Relaxed point defects in Ag2CuSbS4 (I-42m)

Each is one defect in a periodic cell, named by the atoms that it adds and removes. Nearby atoms may have rearranged, and its site needn't be the most stable one. Unless it was free, the lattice is the bulk crystal's, which may come from another functional.

One Cu vacancy (Ag12Cu5S24Sb6), relaxed in r2SCAN:
47
Lattice="8.1773 2.7258 6.0248 -2.7258 -8.1773 6.0248 13.6288 2.7258 -6.0248" pbc="T T T"
S 12.284 1.374 -4.7
Ag 16.32 2.78 -3.061
S 12.237 -1.298 -1.355
S 15.035 1.316 -1.398
S 17.68 4.089 -1.357
S 9.577 1.337 -1.345
Sb 8.16 -2.708 -0.031
Sb 13.615 -2.706 0.038
Cu 5.424 0.03 0.04
Cu 10.894 -0.004 0.004
Sb 13.635 2.719 -0.022
Sb 19.085 2.713 0.038
S 12.235 -4.097 1.317
S 6.775 -4.124 1.355
S 4.125 -1.337 1.365
S 9.548 -1.302 1.357
S 15.049 -1.29 1.355
S 6.754 1.333 1.407
S 12.218 1.333 1.353
S 17.656 1.292 1.357
Ag 2.744 -5.466 3.013
Ag 8.205 -5.5 2.981
Ag -0.03 -2.726 2.957
Ag 5.457 -2.726 3.011
Ag 10.928 -2.73 2.97
Ag 13.625 0.008 3.016
Ag 16.372 2.708 3.025
Ag 16.342 -2.666 3.059
Ag 8.196 0.015 3.063
Ag 19.047 -0.006 3.053
Ag 10.9 2.692 3.061
S 9.497 -4.048 4.648
S 1.402 -6.823 4.69
S 4.055 -4.053 4.674
S 6.849 -1.427 4.687
S 12.342 -1.449 4.66
S 17.714 -1.357 4.699
S 9.545 1.36 4.697
S 14.906 1.451 4.683
Cu 2.718 -2.718 5.992
Cu 8.186 -2.739 6.035
Cu 13.663 -2.747 6.028
Sb 10.925 -0.019 5.987
Sb 5.447 -5.45 6.063
S 12.322 -4.063 7.375
S 6.866 -4.044 7.418
S 9.531 -1.424 7.374
